Relaxed structures from a DFT study of Ge on N's site in free-standing monolayer h-BN

They can include metastable forms and reference structures, such as a clean host or a free molecule. Learned potentials proposed many of the starting structures, and made any amorphous part.

A slab (B81GeN80, charge +2, net moment 1 μB), relaxed in r2SCAN+rVV10:
162
Lattice="22.4948 0 0 -11.2474 19.4811 0 0 0 16" pbc="T T F"
N 12.498 5.773 6.946
N 14.996 5.773 6.945
B 11.248 6.496 6.944
B 13.747 6.495 6.925
B 16.243 6.495 6.936
N -3.749 7.936 6.924
N 11.248 7.938 6.922
N 13.747 7.937 6.892
N 16.246 7.937 6.89
B -4.999 8.659 6.887
B -2.501 8.659 6.93
B 10 8.658 6.937
B 12.496 8.658 6.896
B 14.996 8.66 6.875
N -4.998 10.101 6.863
N -2.499 10.101 6.898
N 0 10.1 6.947
N 9.998 10.102 6.932
N 12.497 10.102 6.886
N 14.997 10.102 6.857
B -6.249 10.823 6.857
B -3.749 10.824 6.874
B -1.249 10.822 6.917
B 11.248 10.823 6.912
B 13.748 10.822 6.871
N -6.249 12.267 6.863
N -3.749 12.266 6.874
N -1.249 12.266 6.914
N 11.248 12.266 6.929
N 13.747 12.266 6.883
B -7.498 12.987 6.884
B -4.998 12.988 6.876
B -2.5 12.987 6.899
B 0 12.989 6.944
B 12.496 12.985 6.923
N -7.499 14.431 6.921
N -4.999 14.432 6.901
N -2.5 14.431 6.918
B -6.249 15.151 6.932
B -3.749 15.154 6.922
B -1.249 15.152 6.949
B 7.501 0.002 7.016
B 9.999 0 7.007
B 12.496 0 7.027
N 7.5 1.445 7.028
N 9.999 1.444 7.011
N 12.497 1.444 7.021
B 8.751 2.166 7.015
B 11.248 2.167 7.008
B 13.745 2.166 7.024
N 8.75 3.609 7.009
N 11.248 3.609 6.992
N 13.746 3.609 6.996
N 16.245 3.609 7.038
B 7.503 4.333 7.021
B 10.001 4.33 6.989
B 12.496 4.33 6.977
B 14.993 4.333 6.99
N 5.002 5.774 7.049
N 7.5 5.774 7.005
N 9.999 5.774 6.97
N 17.495 5.773 6.985
B -3.754 6.499 6.985
B 6.254 6.497 7.014
B 8.75 6.495 6.978
N -1.249 7.935 6.981
N 1.251 7.936 7.016
N 3.751 7.938 7.015
N 6.25 7.938 6.996
N 8.749 7.938 6.962
B 0.001 8.66 6.98
B 2.502 8.66 7.003
B 5.001 8.66 6.999
B 7.5 8.661 6.975
N 2.5 10.101 6.982
N 5 10.102 6.991
N 7.499 10.102 6.972
B 1.25 10.823 6.962
B 3.75 10.825 6.988
B 6.25 10.823 6.986
B 8.748 10.822 6.957
N 1.25 12.266 6.962
N 3.75 12.266 6.995
N 6.249 12.266 6.999
N 8.748 12.266 6.974
B 2.501 12.987 6.987
B 4.998 12.987 7.009
B 7.498 12.986 7.002
B 9.999 12.984 6.971
N 0 14.431 6.96
N 2.5 14.431 7.004
N 4.999 14.431 7.032
N 7.498 14.43 7.037
N 9.998 14.429 7.019
N 12.497 14.43 6.972
B -8.746 15.145 6.977
B 11.248 15.142 7.038
B 1.249 15.152 6.992
B 3.749 15.153 7.031
N -6.25 16.597 6.984
N -3.75 16.597 6.956
N -1.25 16.596 6.973
N 1.25 16.596 7.011
B -4.997 17.317 6.987
B -2.5 17.317 6.974
B 0 17.318 6.999
B 2.5 17.317 7.038
N -5 18.761 7.025
N -2.499 18.761 6.997
N 0 18.76 7.012
N 2.5 18.76 7.046
B 5.006 0.001 7.087
B 14.994 0.002 7.069
N 5.003 1.445 7.107
N 14.996 1.444 7.056
N 17.492 1.444 7.142
B 6.258 2.168 7.06
B 16.238 2.168 7.076
N 6.252 3.61 7.055
B 5.01 4.336 7.084
B 17.487 4.335 7.053
N -2.501 5.775 7.062
N 0 5.771 7.131
N 2.503 5.776 7.102
B -1.252 6.5 7.057
B 1.254 6.5 7.082
B 3.756 6.501 7.051
B 6.249 15.15 7.055
B 8.746 15.144 7.059
N -8.747 16.593 7.056
N 3.75 16.596 7.053
N 6.25 16.596 7.094
N 8.747 16.592 7.13
N 11.248 16.591 7.141
B -7.495 17.312 7.056
B 4.996 17.316 7.085
B 7.495 17.311 7.144
N -7.499 18.761 7.132
N 4.999 18.761 7.101
B 17.489 0 7.151
B 3.774 2.174 7.191
B 18.722 2.174 7.21
N 3.754 3.611 7.163
N 18.742 3.611 7.153
B 2.519 4.347 7.189
B 19.977 4.347 7.172
B 9.994 17.292 7.2
B 12.503 17.292 7.165
N 7.499 18.76 7.201
N 2.512 1.441 7.33
N -1.253 3.621 7.33
N 1.254 3.62 7.33
B 0 4.352 7.277
N -9.988 18.75 7.325
B -8.728 19.471 7.275
B 8.73 19.471 7.318
N 19.984 1.442 7.357
N 9.991 18.75 7.352
B 1.36 2.229 7.563
B 21.137 2.232 7.573
B 11.251 19.354 7.569
Ge 0.01 1.447 9.143

A slab (B81GeN80, charge +2, net moment 1 μB), relaxed in r2SCAN+rVV10:
162
Lattice="22.4948 0 0 -11.2474 19.4811 0 0 0 16" pbc="T T F"
B 7.5 0.003 6.95
B 9.999 0.001 6.905
B 12.496 0.001 6.906
N 7.499 1.445 6.948
N 9.998 1.445 6.903
N 12.497 1.445 6.905
B 8.75 2.167 6.918
B 11.248 2.167 6.898
B 13.746 2.167 6.921
N 8.749 3.61 6.911
N 11.248 3.609 6.894
N 13.746 3.61 6.914
B 7.502 4.333 6.93
B 10 4.331 6.896
B 12.496 4.331 6.897
B 14.993 4.333 6.934
N 7.499 5.774 6.914
N 9.998 5.774 6.89
N 12.497 5.774 6.892
N 14.996 5.774 6.918
B 6.253 6.497 6.926
B 8.749 6.496 6.895
B 11.248 6.497 6.887
B 13.746 6.496 6.898
B 16.242 6.497 6.93
N -3.75 7.938 6.937
N 3.75 7.938 6.935
N 6.249 7.939 6.905
N 8.749 7.938 6.89
N 11.248 7.938 6.886
N 13.747 7.938 6.892
N 16.246 7.939 6.908
B -5 8.661 6.911
B -2.501 8.66 6.934
B 0 8.661 6.948
B 2.502 8.66 6.933
B 5 8.661 6.909
B 7.499 8.661 6.893
B 9.999 8.659 6.888
B 12.496 8.659 6.889
B 14.996 8.661 6.895
N -4.999 10.103 6.895
N -2.499 10.102 6.903
N 0 10.101 6.909
N 2.5 10.102 6.902
N 4.999 10.103 6.894
N 7.499 10.103 6.892
N 9.998 10.103 6.896
N 12.497 10.103 6.896
N 14.997 10.103 6.893
B -6.25 10.824 6.895
B -3.749 10.825 6.893
B -1.249 10.824 6.897
B 1.249 10.824 6.897
B 3.75 10.825 6.893
B 6.25 10.824 6.894
B 8.747 10.823 6.9
B 11.248 10.824 6.905
B 13.748 10.823 6.901
N -6.249 12.267 6.902
N -3.749 12.267 6.889
N -1.25 12.267 6.884
N 1.25 12.267 6.884
N 3.75 12.267 6.89
N 6.249 12.267 6.903
N 8.748 12.267 6.92
N 11.248 12.267 6.929
N 13.747 12.267 6.919
B -7.498 12.987 6.923
B -4.998 12.988 6.901
B -2.5 12.988 6.886
B 0 12.99 6.882
B 2.501 12.988 6.887
B 4.998 12.988 6.902
B 7.498 12.987 6.925
B 9.999 12.985 6.944
B 12.497 12.985 6.944
N -5 14.432 6.917
N -2.5 14.432 6.891
N 0 14.432 6.883
N 2.5 14.432 6.892
N 5 14.432 6.919
B -3.749 15.154 6.91
B -1.249 15.153 6.888
B 1.249 15.153 6.889
B 3.75 15.154 6.913
N -3.751 16.598 6.926
N -1.25 16.597 6.895
N 1.25 16.597 6.896
N 3.751 16.598 6.929
B -2.5 17.318 6.912
B 0 17.319 6.895
B 2.501 17.318 6.914
N -2.5 18.762 6.918
N 0 18.761 6.898
N 2.5 18.762 6.921
B 14.995 0.003 6.953
N 14.996 1.445 6.952
B 6.257 2.169 6.991
B 16.239 2.169 6.995
N 6.25 3.61 6.975
N 16.245 3.61 6.979
B 5.008 4.336 7.015
B 17.487 4.336 7.018
N 5.001 5.774 6.971
N 17.494 5.775 6.974
B -3.755 6.501 6.983
B -1.253 6.501 7.042
B 1.253 6.501 7.042
B 3.755 6.501 6.981
N -1.25 7.936 6.97
N 1.25 7.936 6.969
N -7.499 14.431 6.955
N 7.499 14.431 6.957
N 9.998 14.43 6.992
N 12.497 14.43 6.991
B -8.746 15.145 7.003
B 8.746 15.145 7.004
B 11.248 15.143 7.034
B -6.249 15.152 6.953
B 6.249 15.152 6.955
N -6.25 16.597 6.991
N 6.251 16.597 6.994
B -4.997 17.317 6.968
B 4.998 17.317 6.971
N -5 18.762 6.988
N 5.001 18.762 6.991
B 5.006 0.002 7.058
B 17.49 0.002 7.061
N 5.002 1.445 7.062
N 17.493 1.445 7.065
N 3.753 3.612 7.114
N 18.742 3.612 7.115
B 2.519 4.348 7.147
B 19.976 4.348 7.148
N -2.502 5.776 7.052
N 0 5.772 7.106
N 2.502 5.776 7.051
N -8.747 16.593 7.072
N 8.747 16.593 7.074
N 11.248 16.592 7.132
B -7.495 17.312 7.063
B 7.495 17.312 7.065
N -7.499 18.762 7.124
N 7.5 18.762 7.126
B 3.774 2.175 7.153
B 18.722 2.175 7.155
B 9.993 17.293 7.167
B 12.502 17.293 7.166
N 2.512 1.443 7.309
N 19.983 1.443 7.309
N -1.254 3.622 7.302
N 1.254 3.622 7.302
B 0 4.353 7.251
N -9.989 18.752 7.317
N 9.99 18.752 7.318
B -8.729 19.472 7.264
B 8.729 19.472 7.265
B 1.361 2.231 7.539
B 21.135 2.232 7.539
B 11.248 19.356 7.547
Ge 0 1.452 9.118

A slab (B81GeN80, charge +2, net moment 3 μB), relaxed in r2SCAN+rVV10:
162
Lattice="22.4948 0 0 -11.2474 19.4811 0 0 0 16" pbc="T T F"
B 9.999 0 6.915
B 12.496 0 6.912
N 9.998 1.443 6.908
N 12.497 1.443 6.907
B 8.75 2.165 6.924
B 11.248 2.166 6.9
B 13.746 2.165 6.922
N 8.749 3.608 6.914
N 11.248 3.608 6.893
N 13.746 3.608 6.916
B 7.502 4.332 6.936
B 10 4.329 6.895
B 12.495 4.329 6.897
B 14.993 4.332 6.941
N 7.499 5.773 6.919
N 9.998 5.772 6.887
N 12.497 5.772 6.891
N 14.996 5.773 6.929
B 6.253 6.495 6.937
B 8.749 6.494 6.895
B 11.248 6.495 6.884
B 13.747 6.494 6.904
N 6.249 7.937 6.915
N 8.749 7.937 6.888
N 11.248 7.937 6.882
N 13.747 7.937 6.899
N 16.246 7.937 6.933
B -5 8.659 6.946
B 5 8.659 6.926
B 7.499 8.66 6.896
B 9.999 8.657 6.884
B 12.496 8.657 6.89
B 14.996 8.66 6.913
N -4.999 10.101 6.934
N 2.5 10.1 6.937
N 4.999 10.101 6.911
N 7.499 10.101 6.893
N 9.998 10.101 6.89
N 12.497 10.101 6.898
N 14.997 10.101 6.914
B -6.25 10.822 6.925
B -3.749 10.824 6.939
B -1.249 10.822 6.946
B 1.249 10.822 6.938
B 3.75 10.824 6.918
B 6.25 10.822 6.901
B 8.747 10.821 6.896
B 11.248 10.822 6.902
B 13.748 10.821 6.912
N -6.248 12.266 6.933
N -3.749 12.266 6.934
N -1.249 12.265 6.933
N 1.25 12.265 6.923
N 3.75 12.266 6.912
N 6.249 12.266 6.907
N 8.748 12.265 6.915
N 11.248 12.265 6.926
N 13.747 12.265 6.931
B -7.498 12.986 6.943
B -4.998 12.986 6.938
B -2.5 12.987 6.932
B 0 12.989 6.925
B 2.501 12.987 6.916
B 4.998 12.986 6.913
B 7.498 12.986 6.922
B 9.999 12.983 6.939
B 12.497 12.983 6.947
N -4.999 14.431 6.95
N -2.5 14.431 6.931
N 0 14.43 6.919
N 2.5 14.431 6.915
N 5 14.431 6.926
B -3.749 15.153 6.944
B -1.248 15.151 6.923
B 1.249 15.151 6.915
B 3.75 15.153 6.924
N -1.25 16.595 6.921
N 1.25 16.595 6.914
N 3.751 16.596 6.935
B -2.5 17.316 6.935
B 0 17.318 6.914
B 2.501 17.316 6.924
N -2.5 18.76 6.933
N 0 18.76 6.909
N 2.5 18.76 6.925
B 7.5 0.002 6.962
B 14.995 0.002 6.954
N 7.499 1.444 6.957
N 14.996 1.444 6.953
B 6.257 2.167 7
B 16.238 2.167 6.998
N 6.25 3.609 6.984
N 16.245 3.609 6.988
B 5.008 4.334 7.026
B 17.487 4.335 7.032
N 5.001 5.773 6.985
N 17.494 5.773 6.996
B 3.756 6.5 7.002
B 16.242 6.495 6.95
B 18.74 6.5 7.014
N -3.75 7.937 6.976
N -1.25 7.935 7.011
N 1.25 7.935 7.005
N 3.75 7.937 6.96
B -2.502 8.659 6.979
B 0 8.661 6.991
B 2.502 8.659 6.966
N -2.499 10.101 6.952
N 0 10.1 6.956
N -7.498 14.429 6.972
N 7.499 14.43 6.952
N 9.998 14.428 6.985
N 12.497 14.428 6.993
B -6.249 15.149 6.975
B 6.249 15.15 6.954
B 8.746 15.144 6.996
B 11.248 15.141 7.029
B 13.749 15.143 7.01
N -6.25 16.595 7.007
N -3.75 16.596 6.952
N 6.251 16.596 6.989
B -4.997 17.315 6.987
B 4.997 17.315 6.971
N -5 18.761 7.001
N 5.001 18.761 6.989
B 5.006 0 7.067
B 17.49 0 7.058
N 5.003 1.444 7.069
N 17.493 1.444 7.065
N 3.753 3.61 7.124
N 18.742 3.61 7.127
N -2.502 5.775 7.079
N 0 5.771 7.131
N 2.502 5.775 7.072
B -1.253 6.5 7.074
B 1.253 6.5 7.07
N -8.747 16.591 7.075
N 8.747 16.592 7.064
N 11.248 16.59 7.125
B -7.495 17.311 7.071
B 7.495 17.311 7.057
N -7.499 18.76 7.128
N 7.5 18.76 7.118
B 3.774 2.173 7.16
B 18.721 2.173 7.158
B 2.519 4.346 7.161
B 19.976 4.346 7.165
B 9.993 17.291 7.157
B 12.502 17.291 7.162
N 2.512 1.441 7.311
N 19.983 1.44 7.308
N -1.254 3.619 7.313
N 1.254 3.619 7.313
B 0 4.351 7.266
N -9.99 18.75 7.311
N 9.99 18.75 7.308
B -8.729 19.47 7.264
B 8.729 19.47 7.259
B 1.36 2.228 7.544
B 21.135 2.227 7.543
B 11.247 19.354 7.542
Ge -0.001 1.442 9.118

A slab (B81GeN80, charge +1), relaxed in r2SCAN+rVV10:
162
Lattice="22.4948 0 0 -11.2474 19.4811 0 0 0 16" pbc="T T F"
N 4.99 14.424 6.944
B 6.237 15.14 6.926
N 3.737 16.588 6.916
N 6.235 16.585 6.883
B 2.486 17.311 6.945
B 4.981 17.307 6.885
B 7.477 17.296 6.896
N 7.472 18.744 6.882
N 2.489 18.756 6.934
N 4.984 18.753 6.882
B 3.733 19.478 6.92
B 6.22 19.473 6.898
B 9.993 0.001 7.02
B 12.488 -0.002 6.964
N 7.507 1.448 7.042
N 10.001 1.444 6.991
N 12.497 1.443 6.969
N 14.993 1.441 6.961
N 17.487 1.435 6.97
B 8.758 2.17 6.998
B 11.25 2.167 6.98
B 13.743 2.165 6.985
B 16.234 2.162 7.009
N 6.269 3.618 7.027
N 8.761 3.613 6.975
N 11.257 3.611 6.988
N 13.755 3.608 7.032
B 7.518 4.34 6.986
B 10.01 4.336 6.982
B 12.504 4.333 7.027
N 5.018 5.786 7.04
N 7.514 5.782 6.976
N 10.011 5.779 6.994
B 6.268 6.507 6.996
B 8.763 6.503 6.986
B 11.259 6.5 7.043
N 6.26 7.946 6.993
N 8.76 7.945 7
B 5.009 8.665 7.024
B 7.51 8.666 6.995
B 10.009 8.665 7.046
N 5.002 10.104 7.018
N 7.505 10.108 7.003
B 3.748 10.819 7.048
B 6.252 10.824 7
B 8.755 10.827 7.036
N 3.743 12.261 7.021
N 6.248 12.266 6.986
N 8.751 12.272 7.039
B 2.491 12.98 7.047
B 4.993 12.981 6.981
B 7.497 12.983 6.995
N 2.489 14.424 7.007
N 7.493 14.428 6.966
B 1.238 15.146 7.036
B 3.737 15.143 6.951
B 8.739 15.141 7.008
N 1.238 16.59 6.998
N 8.736 16.589 6.964
B -0.011 17.313 7.03
N -0.008 18.757 6.999
N 9.957 18.753 7.048
B 8.694 19.449 6.974
B 7.497 0.006 7.101
N 19.973 1.411 7.059
B 6.271 2.177 7.07
B 18.717 2.154 7.082
N 16.256 3.601 7.105
B 5.033 4.349 7.084
B 15 4.328 7.101
N 12.508 5.775 7.065
B 3.772 6.508 7.093
B 13.755 6.495 7.138
N 3.758 7.943 7.073
N 11.258 7.943 7.075
B 2.504 8.656 7.135
B 12.505 8.663 7.146
N 2.498 10.095 7.11
N 10.006 10.109 7.07
B 11.253 10.828 7.138
N 1.243 12.258 7.118
B 9.999 12.991 7.101
N -0.01 14.425 7.11
N 9.996 14.441 7.102
B -1.26 15.149 7.142
N -1.261 16.593 7.098
B -2.508 17.318 7.127
B 9.974 17.294 7.072
N -2.507 18.761 7.078
B 5.001 0.018 7.244
N 5.02 1.457 7.168
N 3.789 3.631 7.222
B 17.499 4.318 7.218
N 2.522 5.785 7.193
N 15.007 5.768 7.167
N 1.254 7.924 7.228
N 13.755 7.938 7.183
N -0.001 10.088 7.236
N 12.502 10.107 7.182
B 1.247 10.815 7.156
N -1.256 12.258 7.228
N 11.249 12.276 7.165
B -0.008 12.981 7.153
B 12.494 12.996 7.244
N -2.51 14.43 7.217
B -3.759 15.155 7.245
B 11.239 15.159 7.209
N -3.763 16.601 7.206
N 11.231 16.622 7.244
B -5.008 17.326 7.242
N -5.009 18.77 7.192
B 3.804 2.198 7.293
N 18.762 3.58 7.254
B 2.556 4.361 7.307
N 17.508 5.753 7.294
B 1.267 6.488 7.274
B 16.253 6.487 7.252
N -1.242 7.909 7.347
N 16.253 7.928 7.29
B -4.993 8.647 7.333
B -2.494 8.642 7.35
B 0.004 8.646 7.274
B 15.002 8.657 7.253
N -4.997 10.093 7.336
N -2.499 10.086 7.323
N 14.999 10.102 7.283
B -6.248 10.823 7.319
B -3.749 10.816 7.326
B -1.252 10.814 7.266
B 13.749 10.828 7.25
N -6.255 12.272 7.329
N -3.755 12.263 7.307
N 13.743 12.276 7.282
B -7.505 12.998 7.321
B -5.005 12.991 7.317
B -2.506 12.984 7.254
N -5.012 14.439 7.304
N 12.487 14.449 7.283
N -7.515 14.452 7.344
B -6.26 15.165 7.327
B 13.73 15.175 7.346
N -6.269 16.615 7.319
B 21.155 2.078 7.397
B 20.008 4.284 7.412
N -2.478 5.723 7.421
N 0.017 5.738 7.391
B -1.236 6.47 7.392
B 18.757 6.468 7.362
N -3.739 7.911 7.362
N -8.78 16.638 7.403
B -7.513 17.341 7.367
B 12.464 17.35 7.4
N -7.52 18.791 7.364
B 11.122 19.443 7.398
B 2.511 0.058 7.502
N -1.196 3.506 7.521
B 0.057 4.31 7.519
N -10.059 18.856 7.513
N 2.57 1.491 7.566
N 1.327 3.645 7.58
B 1.439 2.273 7.947
Ge -0.018 1.403 9.118

A slab (B81GeN80, charge +1, net moment 2 μB), relaxed in r2SCAN+rVV10:
162
Lattice="22.4948 0 0 -11.2474 19.4811 0 0 0 16" pbc="T T F"
B 9.999 0.001 6.903
B 12.497 0.001 6.908
N 9.998 1.444 6.893
N 12.498 1.444 6.897
B 8.751 2.166 6.91
B 11.248 2.166 6.884
B 13.744 2.166 6.916
N 8.748 3.608 6.897
N 11.248 3.608 6.871
N 13.747 3.608 6.901
B 7.504 4.332 6.926
B 9.999 4.331 6.874
B 12.496 4.331 6.875
B 14.992 4.332 6.929
N 7.499 5.773 6.909
N 9.998 5.772 6.865
N 12.497 5.772 6.865
N 14.996 5.772 6.91
B 6.254 6.497 6.936
B 8.751 6.495 6.88
B 11.248 6.495 6.86
B 13.745 6.495 6.879
B 16.241 6.497 6.935
N 6.25 7.937 6.919
N 8.749 7.937 6.878
N 11.248 7.937 6.861
N 13.747 7.937 6.874
N 16.246 7.937 6.914
B -5.002 8.66 6.931
B 5.003 8.66 6.937
B 7.501 8.659 6.897
B 9.999 8.658 6.872
B 12.497 8.658 6.87
B 14.995 8.659 6.891
N -4.999 10.101 6.918
N -2.5 10.1 6.944
N 5 10.101 6.927
N 7.499 10.101 6.904
N 9.998 10.101 6.888
N 12.497 10.101 6.885
N 14.996 10.101 6.895
B -6.25 10.822 6.909
B -3.75 10.823 6.926
B -1.25 10.823 6.942
B 1.251 10.823 6.946
B 3.751 10.823 6.935
B 6.25 10.822 6.92
B 8.749 10.821 6.907
B 11.248 10.82 6.9
B 13.746 10.821 6.9
N -6.249 12.265 6.921
N -3.75 12.265 6.921
N -1.25 12.265 6.925
N 1.25 12.265 6.929
N 3.75 12.265 6.932
N 6.25 12.265 6.935
N 8.749 12.265 6.936
N 11.248 12.265 6.936
N 13.747 12.265 6.928
B -7.498 12.983 6.94
B -4.999 12.986 6.927
B -2.5 12.987 6.921
B 0 12.987 6.922
B 2.5 12.987 6.929
B 5 12.986 6.94
N -5 14.431 6.943
N -2.5 14.431 6.919
N 0 14.43 6.914
N 2.501 14.431 6.929
B -3.749 15.151 6.935
B -1.249 15.152 6.914
B 1.25 15.152 6.919
B 3.749 15.151 6.949
N -3.751 16.596 6.946
N -1.25 16.596 6.911
N 1.251 16.596 6.917
B -2.499 17.317 6.926
B 0 17.317 6.908
B 2.499 17.317 6.935
N -2.501 18.761 6.924
N 0 18.76 6.901
N 2.501 18.761 6.933
B 7.502 0.001 6.958
B 14.994 0.001 6.969
N 7.499 1.444 6.95
N 14.997 1.444 6.96
B 6.258 2.168 7.001
B 16.237 2.168 7.01
N 6.25 3.609 6.983
N 16.245 3.609 6.988
B 5.011 4.336 7.034
B 17.485 4.336 7.037
N 5.001 5.773 6.992
N 17.495 5.773 6.991
B 3.757 6.5 7.015
B 18.738 6.5 7.013
N -3.75 7.936 6.968
N -1.25 7.934 7.017
N 1.25 7.934 7.019
N 3.751 7.937 6.973
B -2.502 8.661 6.975
B 0 8.661 6.999
B 2.502 8.661 6.98
N 0 10.099 6.959
N 2.5 10.1 6.95
B 7.499 12.983 6.952
B 9.998 12.981 6.961
B 12.497 12.981 6.956
N -7.499 14.429 6.978
N 5.001 14.431 6.958
N 7.499 14.429 6.991
N 9.998 14.428 7.018
N 12.497 14.428 7.013
B -6.248 15.148 6.978
B 6.248 15.148 6.993
B 8.746 15.142 7.037
B 13.749 15.142 7.028
N -6.251 16.596 7.017
N 3.751 16.596 6.96
N 6.251 16.596 7.032
B -4.996 17.315 6.99
B 4.997 17.315 7.004
N -5.001 18.761 7.005
N 5.001 18.761 7.019
B 5.008 0 7.081
B 17.487 0 7.092
N 5.003 1.444 7.083
N 17.493 1.444 7.092
N 3.754 3.61 7.143
N 18.742 3.61 7.147
N -2.502 5.775 7.091
N 2.502 5.775 7.091
B -1.254 6.502 7.088
B 1.254 6.502 7.089
B 11.248 15.139 7.061
N -8.747 16.591 7.102
N 8.747 16.591 7.111
B -7.493 17.309 7.091
B 7.494 17.309 7.103
B 3.777 2.173 7.181
B 18.719 2.174 7.187
B 2.521 4.348 7.184
B 19.975 4.348 7.186
N 0 5.771 7.153
N 11.248 16.59 7.164
B 9.992 17.289 7.201
B 12.503 17.289 7.197
N -7.499 18.76 7.152
N 7.499 18.76 7.163
N 2.514 1.441 7.341
N 19.982 1.441 7.346
N -1.254 3.621 7.342
N 1.255 3.62 7.341
B 0 4.353 7.294
N -9.988 18.749 7.347
B -8.727 19.47 7.295
B 8.728 19.469 7.302
N 9.989 18.75 7.351
B 1.366 2.231 7.575
B 21.13 2.232 7.577
B 11.248 19.35 7.581
Ge 0.002 1.447 9.14

A slab (B81GeN80, charge +1), relaxed in r2SCAN+rVV10:
162
Lattice="22.4948 0 0 -11.2474 19.4811 0 0 0 16" pbc="T T F"
N -4.989 14.424 6.933
B -6.236 15.14 6.92
B -3.736 15.144 6.933
N -6.235 16.585 6.878
N -3.736 16.589 6.901
B -7.476 17.297 6.897
B -4.981 17.307 6.875
B -2.485 17.311 6.928
N -7.471 18.745 6.881
N -4.983 18.754 6.873
N -2.488 18.756 6.923
B -6.22 19.473 6.893
B -3.732 19.478 6.911
B 10.008 -0.001 6.957
B 12.502 0.002 7.019
N 5.01 1.436 6.961
N 7.504 1.441 6.952
N 9.999 1.443 6.968
N 12.494 1.445 7.001
B 6.262 2.163 6.998
B 8.753 2.166 6.98
B 11.246 2.168 6.986
B 13.737 2.171 7.017
N 8.741 3.608 7.025
N 11.239 3.611 6.998
N 13.734 3.614 7
B 9.991 4.333 7.026
B 12.485 4.336 7
B 14.977 4.341 7.015
N 12.485 5.779 7.012
N 14.982 5.782 7.005
B 11.237 6.5 7.048
B 13.732 6.503 7.009
B 16.227 6.507 7.023
N 13.736 7.946 7.02
N 16.236 7.947 7.014
B 14.985 8.667 7.014
B 17.486 8.666 7.034
N -5.001 10.105 7.02
N 14.99 10.109 7.016
B -6.251 10.825 7.006
B -3.747 10.82 7.037
B 13.741 10.828 7.044
N -6.247 12.267 6.986
N -3.743 12.261 7.004
N 13.744 12.273 7.044
B -7.496 12.984 6.997
B -4.992 12.981 6.972
B -2.49 12.981 7.02
N -7.493 14.429 6.966
N -2.488 14.424 6.98
B -8.738 15.142 7.01
B -1.237 15.146 7.006
N -8.735 16.591 6.969
N -1.238 16.59 6.975
B 0.012 17.314 7.01
N 0.008 18.758 6.99
B -8.693 19.45 6.977
B 14.998 0.007 7.109
N 2.524 1.411 7.058
N 14.988 1.449 7.062
B 3.78 2.155 7.074
B 16.224 2.178 7.096
N 6.24 3.601 7.089
N 16.226 3.619 7.059
B 7.495 4.329 7.085
B 17.462 4.35 7.114
N 7.489 5.769 7.144
N 9.988 5.776 7.062
N 17.477 5.787 7.066
B 8.741 6.496 7.12
B 18.724 6.509 7.108
N -3.758 7.944 7.079
N 11.238 7.943 7.077
B -2.504 8.656 7.125
B 9.991 8.663 7.133
B 12.487 8.666 7.056
N -2.497 10.095 7.091
N 12.49 10.11 7.076
B -1.245 10.815 7.122
B 11.243 10.829 7.133
N -1.241 12.258 7.081
B 0.009 12.981 7.109
B 12.497 12.992 7.102
N 0.012 14.425 7.071
N 12.5 14.442 7.103
B 1.261 15.149 7.105
N 1.262 16.594 7.073
B -9.973 17.296 7.079
B 2.509 17.318 7.111
N -9.957 18.755 7.058
N 2.507 18.762 7.075
N 17.475 1.458 7.194
N 3.734 3.581 7.241
N 18.706 3.632 7.249
B 4.997 4.319 7.197
N -2.522 5.785 7.203
B 6.243 6.488 7.219
N -1.253 7.924 7.21
N 6.242 7.929 7.248
N 8.74 7.939 7.159
B -0.003 8.646 7.242
B 7.493 8.658 7.217
N 0.003 10.088 7.194
N 7.497 10.103 7.244
N 9.993 10.109 7.166
B 1.253 10.814 7.216
B 8.746 10.829 7.222
N 1.257 12.258 7.177
N 11.247 12.277 7.159
B 2.507 12.984 7.203
B 10.001 12.997 7.231
N 2.511 14.43 7.174
B 3.76 15.156 7.211
B 11.256 15.16 7.208
N 3.764 16.601 7.185
N 11.264 16.623 7.248
B 5.009 17.327 7.232
N 5.009 18.771 7.198
B 17.494 0.019 7.258
B 18.691 2.198 7.319
B 19.94 4.362 7.323
N 4.988 5.754 7.263
B -1.266 6.488 7.269
B 3.738 6.469 7.327
N 1.243 7.91 7.311
N 3.74 7.912 7.317
B 2.495 8.643 7.304
B 4.993 8.648 7.285
N 2.5 10.086 7.27
N 4.998 10.093 7.284
B 3.75 10.817 7.272
B 6.249 10.824 7.273
N 3.756 12.263 7.254
N 6.256 12.272 7.286
N 8.752 12.277 7.257
B 5.006 12.991 7.272
B 7.505 12.999 7.29
N 5.013 14.439 7.268
N 7.516 14.452 7.32
N 10.009 14.45 7.274
B 6.261 15.166 7.303
B 8.765 15.175 7.334
N 6.27 16.616 7.306
B 1.343 2.078 7.402
B 2.488 4.285 7.398
N -0.015 5.738 7.381
N 2.479 5.724 7.396
B 1.237 6.47 7.368
N 8.78 16.639 7.399
B 7.513 17.341 7.365
B 10.031 17.35 7.402
N 7.521 18.792 7.375
B -11.124 19.445 7.402
B 19.984 0.059 7.515
N 1.198 3.507 7.519
B -0.055 4.311 7.518
N 10.06 18.856 7.519
N 19.926 1.491 7.587
N -1.325 3.646 7.59
B 21.058 2.273 7.961
Ge 0.034 1.42 9.127
